Relaxed structures from a DFT study of interstitial H in amorphous InGaZnO4 of low density (4.75 g/cm³)

They can include metastable forms and reference structures, such as a clean host or a free molecule. Learned potentials proposed many of the starting structures, and made any amorphous part.

A periodic cell (Ga24HIn24O96Zn24, charge +1), relaxed in HSE06:
169
Lattice="13.6523 0 0 0 13.6523 0 0 0 13.6523" pbc="T T T"
O 6.08 0.538 0.207
Zn 7.854 5.09 0.185
In 11.01 9.598 0.218
In 12.8 12.816 0.306
O 9.735 5.069 0.611
O 1.708 6.52 0.63
O 11.498 7.692 0.649
O 12.654 10.755 0.618
In 2.046 1.85 0.81
O 8.844 9.579 0.809
O 7.504 6.969 1.076
O 6.677 3.913 1.152
Ga 0.59 5.17 1.213
In 5.339 7.743 1.153
Zn 9.487 13.442 1.171
Ga 7.476 10.774 1.307
O 4.111 2.066 1.476
O 1.765 3.773 1.492
O 3.519 8.773 1.484
O 11.357 -0.001 1.557
Zn 4.961 0.187 1.751
Ga 2.033 7.759 1.938
O 0.447 8.608 2.058
O 3.713 12.453 2.101
O 6.106 9.933 2.239
O 8.344 12.069 2.187
Ga 13.592 10.4 2.275
Ga 9.868 4.926 2.409
O 13.605 12.354 2.433
In 12.296 7.616 2.636
In 4 10.462 2.564
O 9.019 0.986 2.668
O 13.4 5.799 2.724
Zn 8.383 7.133 2.748
O 1.652 1.296 2.84
Zn 10.766 1.711 2.77
Ga 6.492 4.322 2.898
O 1.803 10.709 3.018
In 1.894 12.918 3.014
In 3.328 3.278 3.103
O 10.77 3.572 3.101
O 10.384 6.622 3.051
O 5.537 7.446 3.208
O 6.195 0.341 3.256
O 8.108 5.188 3.327
O 12.112 9.758 3.274
O 4.752 4.835 3.35
O 2.445 6.708 3.444
Zn 12.076 13.062 3.378
Ga 7.913 13.392 3.387
Zn 6.684 8.981 3.825
O 12.226 1.291 4.037
Ga 4.187 6.523 4.041
In 0.419 2.283 4.264
O 6.845 3.158 4.312
O 1.895 3.766 4.43
O 8.377 8.087 4.362
Ga 5.883 1.616 4.48
In 0.853 5.58 4.505
O 4.091 1.996 4.663
O 3.775 10.057 4.688
Zn 11.23 3.834 4.931
Ga 2.054 10.675 4.872
In 10.221 7.056 5.129
O 12.257 7.481 5.061
Zn 12.49 9.571 5.117
O 2.091 12.542 5.098
O 8.127 12.867 5.126
O 13.133 4.043 5.186
O 11.392 12.576 5.189
In 7.914 4.587 5.51
O 6.329 9.459 5.649
O 4.049 7.215 5.747
O 9.941 5.053 5.78
O 0.719 9.926 5.751
Ga 9.707 12.283 5.835
Ga 4.583 9.001 5.99
O 0.316 1.106 6.084
O 5.891 0.951 6.207
Zn 7.537 7.844 6.212
In 11.869 0.709 6.255
O 0.969 6.35 6.399
Ga 4.197 1.771 6.516
O 11.344 2.659 6.561
O 6.921 6.04 6.602
Ga 1.566 13.471 6.599
O 9.443 7.835 6.845
O 9.393 10.786 6.796
Zn 13.253 3.296 6.928
O 12.113 9.452 7.045
In 7.519 0.136 7.091
O 9.672 0.11 7.072
In 13.016 7.455 7.124
Zn 7.478 10.298 7.063
O 8.182 3.344 7.153
O 2.836 0.943 7.375
O 4.957 3.185 7.383
In 2.56 7.337 7.428
Zn 10.034 3.635 7.625
O 3.856 9.045 7.673
In 0.355 10.313 7.806
O 6.926 11.979 7.888
O 0.952 12.317 7.875
Ga 6.657 3.042 8.113
O 6.97 8.633 8.101
O 0.902 8.387 8.248
In 10.78 10.508 8.325
O 0.462 3.085 8.541
O 11.612 6.565 8.454
Ga 9.963 7.416 8.49
O 12.155 0.632 8.571
O 2.851 5.726 8.645
In 6.806 6.489 8.643
Zn 4.173 4.393 8.676
O 7.211 1.43 8.823
Zn 10.269 0.154 8.882
Zn 1.928 1.741 8.942
Zn 5.249 8.975 9.057
O 11.12 3.762 9.202
O 12.58 11.06 9.211
O 6.205 4.457 9.287
Zn 1.37 4.709 9.257
O 8.776 6.338 9.417
O 10.179 8.926 9.521
Zn 12.478 2.399 9.603
O 9.694 11.934 9.635
In 13.334 12.881 9.627
O 2.996 3.166 9.732
In 7.495 11.752 9.789
Ga 11.734 5.345 9.873
O 5.474 7.26 10.013
O 1.175 0.452 10.253
O 5.235 10.546 10.319
H 4.452 11.096 10.261
O 13.485 5.274 10.38
O 9.918 0.866 10.6
In 7.979 1.375 10.774
O 7.772 10.138 10.956
Ga 9.445 9.49 11.083
O 6.93 13.232 11.098
Zn 6.386 4.181 11.191
Ga 9.047 6.252 11.234
O 13.344 2.602 11.433
O 10.781 5.744 11.431
Ga 3.139 3.255 11.529
In 10.4 12.651 11.583
Zn 5.699 6.973 11.835
O 12.432 13.027 11.808
Ga 0.765 1.158 11.884
Ga 0.134 4.34 11.941
O 1.977 4.617 12.023
O 7.463 5.685 11.984
Zn 6.121 10.201 12.027
O 7.278 2.714 12.073
O 9.169 7.923 12.101
O 10.498 10.553 12.126
O 4.753 3.716 12.196
O 2.47 1.821 12.417
Ga 7.105 13.033 12.922
O 6.292 8.563 13.003
O 8.954 13.179 13.031
Zn 3 5.785 13.124
Zn 11.3 5.943 13.386
O 4.709 6.417 13.357
O 13.01 4.902 13.498
Ga 8.047 8.224 13.512
O 6.541 11.396 13.492
O 0.65 0.512 13.615
In 5.723 2.533 13.61

A periodic cell (Ga24HIn24O96Zn24, charge +1), relaxed in r2SCAN:
169
Lattice="13.6523 0 0 0 13.6523 0 0 0 13.6523" pbc="T T T"
Zn 7.849 5.086 0.182
In 10.968 9.603 0.158
O 6.158 0.548 0.318
In 12.738 12.834 0.307
O 9.731 5.074 0.612
O 1.758 6.495 0.623
O 11.443 7.687 0.603
O 12.581 10.761 0.654
In 2.029 1.835 0.769
O 8.844 9.604 0.77
O 7.536 6.974 1.085
Zn 9.428 13.493 1.089
O 6.677 3.925 1.155
Ga 0.593 5.181 1.196
In 5.363 7.745 1.171
Ga 7.467 10.788 1.298
O 4.096 2.067 1.451
O 1.744 3.765 1.469
O 3.536 8.774 1.473
O 11.286 -0.001 1.571
Zn 4.927 0.2 1.757
Ga 2.039 7.771 1.909
O 0.444 8.628 1.925
O 3.69 12.466 2.102
O 6.128 9.904 2.243
O 8.332 12.099 2.164
Ga 13.595 10.408 2.278
Ga 9.86 4.955 2.414
O 13.582 12.36 2.428
In 4.019 10.474 2.541
O 8.941 1.061 2.566
In 12.298 7.642 2.563
O 13.39 5.831 2.699
O 1.647 1.309 2.822
Zn 10.697 1.718 2.788
Zn 8.367 7.159 2.777
Ga 6.479 4.334 2.901
O 1.795 10.691 3.034
In 1.87 12.924 3.032
In 3.302 3.267 3.086
O 10.731 3.586 3.126
O 10.409 6.651 3.064
O 5.57 7.436 3.237
O 6.135 0.353 3.273
O 4.727 4.842 3.331
O 8.101 5.212 3.336
Ga 7.87 13.452 3.326
O 12.214 9.713 3.383
Zn 12.037 13.068 3.358
O 2.43 6.77 3.462
Zn 6.692 8.992 3.855
O 12.185 1.307 4.008
Ga 4.182 6.527 4.035
In 0.376 2.331 4.197
O 6.819 3.169 4.323
O 1.869 3.802 4.406
O 8.405 8.111 4.387
Ga 5.839 1.631 4.5
In 0.827 5.623 4.505
O 4.034 1.985 4.666
O 3.845 10.068 4.67
Ga 2.112 10.651 4.877
Zn 11.182 3.876 4.951
O 13.089 4.083 5.144
In 10.258 7.101 5.146
O 2.049 12.515 5.119
O 8.106 12.955 5.075
O 12.315 7.481 5.202
Zn 12.711 9.507 5.199
O 11.388 12.583 5.157
In 7.917 4.601 5.511
O 6.354 9.462 5.684
O 9.931 5.115 5.828
O 4.084 7.195 5.758
O 0.948 9.722 5.84
Ga 9.681 12.329 5.751
O 0.311 1.179 6.032
Ga 4.603 8.996 6
In 11.872 0.742 6.235
O 5.841 0.943 6.219
Zn 7.593 7.899 6.255
Ga 4.13 1.745 6.525
O 0.999 6.239 6.46
O 11.325 2.706 6.555
O 6.966 6.09 6.603
Ga 1.459 13.475 6.588
O 9.306 10.819 6.691
Zn 13.271 3.337 6.88
O 9.533 7.987 6.865
O 9.677 0.131 7.015
In 7.535 0.192 7.069
O 8.166 3.307 7.141
In 13.068 7.386 7.226
O 12.352 9.562 7.187
Zn 7.437 10.311 7.16
O 4.908 3.194 7.343
O 2.781 0.883 7.39
In 2.614 7.27 7.419
Zn 10.01 3.601 7.668
O 3.835 9.052 7.669
O 0.621 12.308 7.728
In 0.688 10.22 7.913
O 6.944 12.034 7.882
Ga 6.609 3.039 8.08
In 10.728 10.391 8.097
O 6.947 8.646 8.159
O 0.969 8.231 8.355
O 12.219 0.75 8.511
O 0.478 3.145 8.495
O 11.586 6.565 8.505
Ga 9.928 7.391 8.502
In 6.739 6.489 8.642
Zn 4.149 4.344 8.695
O 2.887 5.716 8.723
Zn 10.389 0.121 8.773
O 7.091 1.416 8.806
Zn 1.857 1.707 8.944
Zn 5.161 8.986 9.146
O 11.084 3.733 9.249
Zn 1.354 4.744 9.235
O 6.18 4.441 9.278
O 8.739 6.304 9.391
O 11.074 11.964 9.399
O 10.103 8.968 9.466
Zn 12.542 2.422 9.557
In 13.156 12.782 9.641
O 2.992 3.091 9.71
In 6.506 11.846 9.822
Ga 11.705 5.32 9.907
O 0.225 10.816 9.903
O 5.421 7.229 10.035
O 1.03 0.439 10.188
O 9.631 0.51 10.427
O 13.471 5.286 10.382
O 5.123 10.455 10.398
H 13.48 10.207 10.533
In 7.826 1.321 10.76
O 7.907 10.71 10.926
Ga 9.301 9.583 10.985
Zn 6.363 4.184 11.186
Ga 9.003 6.268 11.215
O 6.54 13.375 11.185
O 13.331 2.615 11.412
O 10.742 5.782 11.444
Ga 3.128 3.203 11.505
In 10.353 12.539 11.524
Ga 0.711 1.119 11.846
Zn 5.662 6.945 11.849
O 12.354 13.065 11.849
Ga 0.146 4.336 11.935
O 1.99 4.587 12.027
O 7.443 5.68 11.99
O 9.031 8.002 11.974
Zn 6.114 10.162 11.992
O 10.546 10.486 12.003
O 7.292 2.738 12.075
O 4.733 3.705 12.194
O 2.446 1.761 12.371
Ga 7.028 12.996 12.925
O 6.299 8.546 12.98
O 8.884 13.151 12.966
Zn 3.059 5.687 13.156
Zn 11.288 5.922 13.379
O 4.754 6.361 13.406
O 13.004 4.922 13.484
Ga 8.047 8.224 13.504
O 6.476 11.357 13.501
O 0.595 0.527 13.605
In 5.733 2.522 13.613

A periodic cell (Ga24HIn24O96Zn24, charge +1), relaxed in HSE06:
169
Lattice="13.6523 0 0 0 13.6523 0 0 0 13.6523" pbc="T T T"
In 10.958 9.617 0.136
Zn 7.856 5.09 0.189
O 6.128 0.544 0.296
In 12.748 12.838 0.318
O 9.737 5.081 0.623
O 1.736 6.496 0.625
O 11.44 7.711 0.584
O 12.553 10.773 0.658
In 2.023 1.836 0.788
O 8.84 9.612 0.767
O 7.53 6.982 1.076
Zn 9.432 13.491 1.102
O 6.681 3.914 1.154
Ga 0.586 5.176 1.206
In 5.348 7.744 1.154
Ga 7.461 10.794 1.299
O 4.086 2.073 1.458
O 1.716 3.752 1.486
O 3.532 8.779 1.473
O 11.299 0.007 1.563
Zn 4.927 0.203 1.77
Ga 2.033 7.775 1.902
O 0.442 8.636 1.899
O 3.692 12.455 2.116
O 6.121 9.926 2.248
O 8.323 12.102 2.164
Ga 13.587 10.404 2.271
Ga 9.874 4.96 2.422
O 13.585 12.347 2.432
In 12.297 7.653 2.531
In 4.015 10.469 2.544
O 8.965 1.044 2.596
O 13.399 5.856 2.706
O 1.64 1.282 2.823
Zn 10.719 1.732 2.768
Zn 8.373 7.147 2.767
Ga 6.491 4.33 2.899
O 1.792 10.687 3.037
In 1.871 12.908 3.026
In 3.321 3.271 3.086
O 10.757 3.595 3.115
O 10.421 6.662 3.059
O 5.557 7.443 3.207
O 6.157 0.378 3.269
O 4.74 4.84 3.324
O 8.111 5.204 3.326
Ga 7.88 13.444 3.341
O 2.435 6.759 3.439
O 12.227 9.689 3.38
Zn 12.045 13.079 3.359
Zn 6.683 8.995 3.851
O 12.204 1.31 4.006
Ga 4.184 6.529 4.016
In 0.395 2.315 4.196
O 6.827 3.185 4.333
O 1.879 3.79 4.385
O 8.393 8.102 4.375
Ga 5.856 1.642 4.505
In 0.847 5.604 4.494
O 4.057 2.001 4.669
O 3.84 10.071 4.668
Zn 11.211 3.883 4.945
Ga 2.112 10.657 4.875
O 13.121 4.062 5.142
In 10.242 7.109 5.138
O 2.05 12.518 5.11
O 8.104 12.937 5.086
Zn 12.716 9.496 5.208
O 11.372 12.611 5.171
O 12.274 7.504 5.252
In 7.926 4.606 5.516
O 4.074 7.198 5.733
O 6.344 9.452 5.683
O 9.932 5.118 5.781
O 0.942 9.754 5.847
Ga 9.676 12.339 5.781
O 0.318 1.168 6.028
Ga 4.594 8.991 5.995
In 11.885 0.745 6.227
O 5.852 0.939 6.213
Zn 7.572 7.884 6.247
O 0.986 6.28 6.418
Ga 4.144 1.736 6.522
O 11.336 2.697 6.548
O 6.959 6.073 6.608
Ga 1.472 13.469 6.587
O 9.315 10.837 6.737
Zn 13.288 3.305 6.878
O 9.505 7.961 6.86
O 9.643 0.13 7.042
In 7.512 0.16 7.085
O 8.173 3.335 7.152
In 13.06 7.395 7.232
O 12.357 9.582 7.214
Zn 7.431 10.304 7.169
O 2.791 0.88 7.382
O 4.917 3.174 7.353
In 2.603 7.26 7.398
Zn 10.021 3.574 7.67
O 3.817 9.03 7.654
O 0.651 12.302 7.737
In 0.692 10.217 7.918
O 6.905 12.021 7.9
Ga 6.619 3.043 8.08
In 10.748 10.411 8.123
O 6.919 8.636 8.151
O 0.968 8.229 8.339
O 12.234 0.745 8.504
O 0.492 3.136 8.501
O 11.583 6.59 8.52
Ga 9.923 7.411 8.501
In 6.742 6.492 8.639
Zn 4.154 4.333 8.698
O 2.877 5.697 8.674
Zn 10.411 0.113 8.778
O 7.104 1.42 8.796
Zn 1.88 1.702 8.954
O 11.099 3.742 9.245
Zn 5.129 8.968 9.15
O 6.187 4.44 9.276
Zn 1.361 4.734 9.259
O 8.732 6.333 9.396
O 11.116 11.971 9.415
O 10.08 8.991 9.461
Zn 12.556 2.428 9.564
In 13.184 12.783 9.633
O 3.002 3.091 9.732
In 6.457 11.821 9.829
Ga 11.702 5.332 9.908
O 0.268 10.827 9.909
O 5.416 7.209 10.026
O 1.032 0.441 10.204
O 9.626 0.493 10.428
O 13.463 5.275 10.391
O 5.073 10.447 10.405
H 13.538 10.222 10.546
In 7.823 1.297 10.742
O 7.842 10.662 10.904
Ga 9.269 9.59 10.981
Zn 6.381 4.161 11.183
Ga 8.995 6.281 11.213
O 6.551 13.354 11.174
O 13.335 2.608 11.431
O 10.73 5.79 11.436
Ga 3.136 3.203 11.524
In 10.374 12.564 11.543
Zn 5.676 6.951 11.844
Ga 0.718 1.117 11.862
Ga 0.143 4.33 11.943
O 12.36 13.06 11.874
O 1.988 4.591 12.011
O 7.447 5.671 11.989
O 9.015 8.01 11.974
Zn 6.075 10.166 12.004
O 10.497 10.507 12.003
O 7.296 2.702 12.058
O 4.749 3.68 12.195
O 2.437 1.776 12.395
Ga 7.029 13 12.921
O 6.291 8.55 12.989
O 8.884 13.154 12.972
Zn 3.023 5.742 13.12
Zn 11.286 5.927 13.37
O 4.724 6.389 13.385
O 13.005 4.921 13.488
Ga 8.039 8.237 13.506
O 6.482 11.364 13.499
O 0.611 0.515 13.614
In 5.745 2.516 13.612

A periodic cell (Ga24HIn24O96Zn24, charge +1), relaxed in r2SCAN:
169
Lattice="13.6523 0 0 0 13.6523 0 0 0 13.6523" pbc="T T T"
O 0.623 0.507 0.012
Zn 7.865 5.074 0.179
In 10.971 9.587 0.197
O 6.119 0.504 0.284
In 12.774 12.801 0.335
O 9.739 5.062 0.629
O 1.75 6.489 0.636
O 11.481 7.675 0.626
O 12.62 10.735 0.647
In 2.059 1.825 0.808
O 8.845 9.527 0.889
O 7.52 6.95 1.084
Zn 9.455 13.518 1.129
O 6.698 3.912 1.17
Ga 0.601 5.156 1.208
In 5.36 7.692 1.194
Ga 7.494 10.765 1.323
O 4.13 2.049 1.491
O 1.793 3.769 1.479
O 3.549 8.748 1.494
O 11.323 13.639 1.592
Zn 4.968 0.179 1.795
Ga 2.048 7.749 1.931
O 0.459 8.606 1.998
O 8.357 12.105 2.144
O 3.721 12.449 2.114
O 6.13 9.955 2.296
Ga 13.6 10.388 2.29
Ga 9.855 4.933 2.433
O 13.603 12.335 2.458
In 12.312 7.611 2.599
In 4.018 10.451 2.572
O 8.988 1.023 2.668
O 13.394 5.784 2.711
Zn 8.435 7.194 2.724
Zn 10.742 1.701 2.827
O 1.675 1.303 2.862
Ga 6.498 4.354 2.908
O 1.828 10.68 3.047
In 1.897 12.912 3.031
In 3.322 3.27 3.11
O 10.733 3.57 3.148
O 10.405 6.634 3.059
O 6.195 0.325 3.302
O 4.745 4.853 3.338
O 5.552 7.463 3.275
O 12.154 9.72 3.325
O 8.101 5.245 3.361
Zn 12.066 13.054 3.394
Ga 7.923 13.386 3.393
O 2.429 6.744 3.481
Zn 6.694 9.004 3.873
O 12.22 1.291 4.052
Ga 4.176 6.52 4.06
In 0.415 2.3 4.27
O 6.848 3.188 4.329
O 8.432 8.152 4.336
O 1.891 3.793 4.441
Ga 5.901 1.631 4.5
In 0.816 5.605 4.523
O 4.099 1.997 4.676
O 3.849 10.042 4.727
Ga 2.108 10.651 4.901
Zn 11.2 3.836 4.972
In 10.284 7.076 5.143
O 12.339 7.421 5.092
O 2.127 12.521 5.112
O 8.143 12.821 5.125
O 13.105 4.054 5.195
Zn 12.57 9.531 5.152
O 11.439 12.557 5.199
In 7.918 4.608 5.534
O 9.938 5.09 5.815
O 4.062 7.17 5.787
O 6.397 9.347 5.786
O 0.817 9.823 5.786
Ga 9.746 12.271 5.829
Ga 4.602 8.956 6.035
O 0.343 1.12 6.083
Zn 7.617 7.802 6.131
O 5.927 0.996 6.24
In 11.893 0.714 6.286
Ga 4.203 1.782 6.53
O 0.975 6.239 6.479
O 11.339 2.678 6.595
Ga 1.582 13.476 6.595
O 6.908 6.102 6.651
O 9.45 10.775 6.802
Zn 13.257 3.346 6.946
O 9.432 7.864 6.855
O 9.706 0.13 7.04
In 7.566 0.152 7.109
O 12.167 9.427 7.06
Zn 7.566 10.365 7.072
O 8.174 3.372 7.191
In 13.039 7.409 7.181
O 2.85 0.944 7.391
O 4.961 3.214 7.386
In 2.57 7.27 7.45
Zn 10.021 3.595 7.688
O 3.86 8.992 7.71
In 0.456 10.263 7.843
O 6.882 12.003 7.847
O 0.942 12.308 7.838
Ga 6.648 3.016 8.142
O 0.937 8.315 8.306
O 6.985 8.847 8.368
In 10.88 10.526 8.36
O 11.585 6.544 8.477
Ga 9.963 7.435 8.507
O 12.179 0.616 8.558
O 0.446 3.087 8.559
Zn 4.153 4.352 8.714
O 2.869 5.71 8.743
In 6.731 6.445 8.688
Zn 10.278 0.099 8.868
O 7.206 1.415 8.857
Zn 1.896 1.718 8.947
O 11.106 3.741 9.248
H 7.406 9.085 9.225
O 6.19 4.436 9.331
Zn 1.355 4.698 9.279
Zn 4.959 9.043 9.291
O 12.733 10.936 9.301
O 8.719 6.399 9.422
O 10.16 8.948 9.528
Zn 12.455 2.356 9.616
O 9.959 11.943 9.63
In 13.348 12.834 9.616
O 2.997 3.112 9.735
In 6.614 11.749 9.818
Ga 11.718 5.329 9.907
O 5.444 7.282 10.051
O 1.15 0.453 10.248
O 13.475 5.271 10.403
O 5.018 10.565 10.447
O 9.968 0.929 10.557
O 7.668 10.168 10.732
In 8.014 1.344 10.819
Ga 9.367 9.659 11.02
O 6.809 13.296 11.138
Zn 6.384 4.16 11.233
Ga 9.031 6.334 11.241
O 13.31 2.58 11.442
O 10.752 5.778 11.446
Ga 3.129 3.191 11.536
In 10.427 12.707 11.559
O 12.482 13.083 11.831
Ga 0.692 1.099 11.902
Zn 5.687 6.925 11.872
Ga 0.132 4.307 11.951
O 1.978 4.572 12.037
O 7.459 5.704 11.991
Zn 6.027 10.116 12.004
O 7.298 2.716 12.112
O 9.126 8.031 12.056
O 4.739 3.685 12.218
O 10.391 10.631 12.176
O 2.438 1.762 12.409
Ga 7.093 13.002 12.934
O 6.275 8.53 13.026
O 8.932 13.31 12.974
Zn 3.043 5.67 13.171
Zn 11.297 5.922 13.391
O 4.745 6.332 13.408
O 6.619 11.319 13.446
O 13.004 4.892 13.505
Ga 8.042 8.226 13.513
In 5.742 2.503 13.639

A periodic cell (Ga24HIn24O96Zn24, charge +1), relaxed in HSE06:
169
Lattice="13.6523 0 0 0 13.6523 0 0 0 13.6523" pbc="T T T"
O 0.637 0.493 0.012
Zn 7.869 5.077 0.185
In 10.973 9.593 0.178
O 6.095 0.508 0.273
In 12.778 12.803 0.329
O 9.741 5.066 0.637
O 1.732 6.49 0.641
O 11.478 7.692 0.62
O 12.603 10.746 0.649
In 2.047 1.824 0.826
O 8.842 9.541 0.879
O 7.513 6.961 1.073
Zn 9.464 13.505 1.142
O 6.694 3.907 1.17
Ga 0.596 5.154 1.219
In 5.347 7.696 1.173
Ga 7.49 10.772 1.327
O 4.115 2.056 1.497
O 1.76 3.752 1.499
O 3.547 8.754 1.497
O 11.339 13.645 1.581
Zn 4.966 0.182 1.807
Ga 2.043 7.754 1.927
O 0.458 8.612 1.983
O 3.721 12.44 2.129
O 8.35 12.105 2.155
O 6.126 9.979 2.308
Ga 13.593 10.386 2.281
Ga 9.868 4.934 2.438
O 13.609 12.323 2.458
In 12.311 7.621 2.585
In 4.016 10.449 2.576
O 9.014 1.006 2.688
O 13.403 5.808 2.72
Zn 8.434 7.176 2.718
Zn 10.764 1.712 2.802
O 1.667 1.276 2.862
Ga 6.508 4.348 2.908
In 1.897 12.895 3.029
In 3.337 3.272 3.109
O 10.756 3.576 3.138
O 10.412 6.639 3.054
O 1.83 10.675 3.051
O 5.543 7.466 3.241
O 6.215 0.35 3.299
O 4.754 4.849 3.336
O 8.11 5.232 3.35
O 12.166 9.704 3.324
Zn 12.078 13.064 3.391
Ga 7.932 13.385 3.405
O 2.435 6.732 3.461
Zn 6.685 9.003 3.873
O 12.235 1.294 4.049
Ga 4.179 6.523 4.041
In 0.429 2.281 4.267
O 6.853 3.202 4.342
O 8.417 8.133 4.329
O 1.897 3.776 4.422
Ga 5.914 1.641 4.505
In 0.836 5.582 4.512
O 4.117 2.01 4.678
O 3.847 10.047 4.728
Ga 2.11 10.656 4.9
Zn 11.226 3.841 4.967
In 10.27 7.077 5.132
O 12.303 7.441 5.12
O 2.124 12.524 5.107
O 8.144 12.82 5.135
O 13.134 4.033 5.192
Zn 12.583 9.522 5.158
O 11.423 12.585 5.209
In 7.927 4.609 5.54
O 9.937 5.09 5.773
O 4.058 7.176 5.764
O 6.391 9.341 5.79
O 0.819 9.849 5.796
Ga 9.742 12.285 5.855
Ga 4.597 8.954 6.03
O 0.345 1.11 6.082
Zn 7.61 7.799 6.131
O 5.935 0.991 6.235
In 11.9 0.715 6.28
O 0.967 6.278 6.435
Ga 4.211 1.771 6.527
O 11.351 2.668 6.59
Ga 1.587 13.466 6.597
O 6.916 6.093 6.658
O 9.428 7.846 6.849
O 9.457 10.795 6.833
Zn 13.274 3.311 6.941
In 7.552 0.138 7.118
O 9.68 0.139 7.059
O 12.178 9.439 7.078
Zn 7.565 10.372 7.088
O 8.177 3.393 7.203
In 13.033 7.419 7.178
O 2.855 0.936 7.384
O 4.963 3.195 7.391
In 2.562 7.261 7.429
Zn 10.029 3.561 7.695
O 3.851 8.971 7.7
O 0.96 12.301 7.845
In 0.465 10.26 7.85
O 6.868 12.007 7.87
Ga 6.65 3.018 8.14
O 0.939 8.311 8.288
O 6.981 8.857 8.374
In 10.9 10.522 8.378
O 11.588 6.561 8.484
Ga 9.962 7.444 8.503
O 12.19 0.607 8.56
O 0.463 3.077 8.562
Zn 4.15 4.337 8.715
O 2.857 5.692 8.698
In 6.74 6.434 8.687
O 7.202 1.418 8.848
Zn 10.294 0.088 8.877
Zn 1.918 1.708 8.961
O 11.12 3.747 9.247
H 7.39 9.1 9.229
O 6.191 4.432 9.327
Zn 1.359 4.691 9.298
Zn 4.942 9.026 9.29
O 12.76 10.939 9.305
O 8.717 6.412 9.419
O 10.144 8.956 9.524
Zn 12.475 2.363 9.621
O 10.01 11.937 9.642
In 13.357 12.831 9.616
O 3.006 3.108 9.757
In 6.559 11.749 9.826
Ga 11.715 5.339 9.907
O 5.449 7.264 10.034
O 1.15 0.442 10.264
O 13.467 5.261 10.412
O 4.993 10.552 10.454
O 9.933 0.908 10.563
O 7.653 10.197 10.726
In 7.991 1.329 10.804
Ga 9.346 9.67 11.011
O 6.797 13.287 11.139
Zn 6.393 4.144 11.232
Ga 9.023 6.345 11.236
O 10.742 5.79 11.438
O 13.323 2.575 11.457
Ga 3.135 3.195 11.555
In 10.418 12.707 11.569
O 12.459 13.07 11.849
Ga 0.71 1.1 11.913
Zn 5.71 6.94 11.864
Ga 0.13 4.304 11.959
O 1.977 4.579 12.021
O 7.462 5.696 11.986
O 9.095 8.04 12.043
Zn 6.016 10.135 12.02
O 7.292 2.689 12.102
O 4.749 3.668 12.224
O 10.375 10.624 12.173
O 2.434 1.779 12.434
Ga 7.087 13.01 12.938
O 6.274 8.54 13.029
O 8.926 13.289 12.986
Zn 3.009 5.732 13.129
Zn 11.296 5.926 13.386
O 4.716 6.37 13.378
O 13.007 4.893 13.509
Ga 8.038 8.24 13.515
O 6.612 11.332 13.457
In 5.745 2.5 13.641
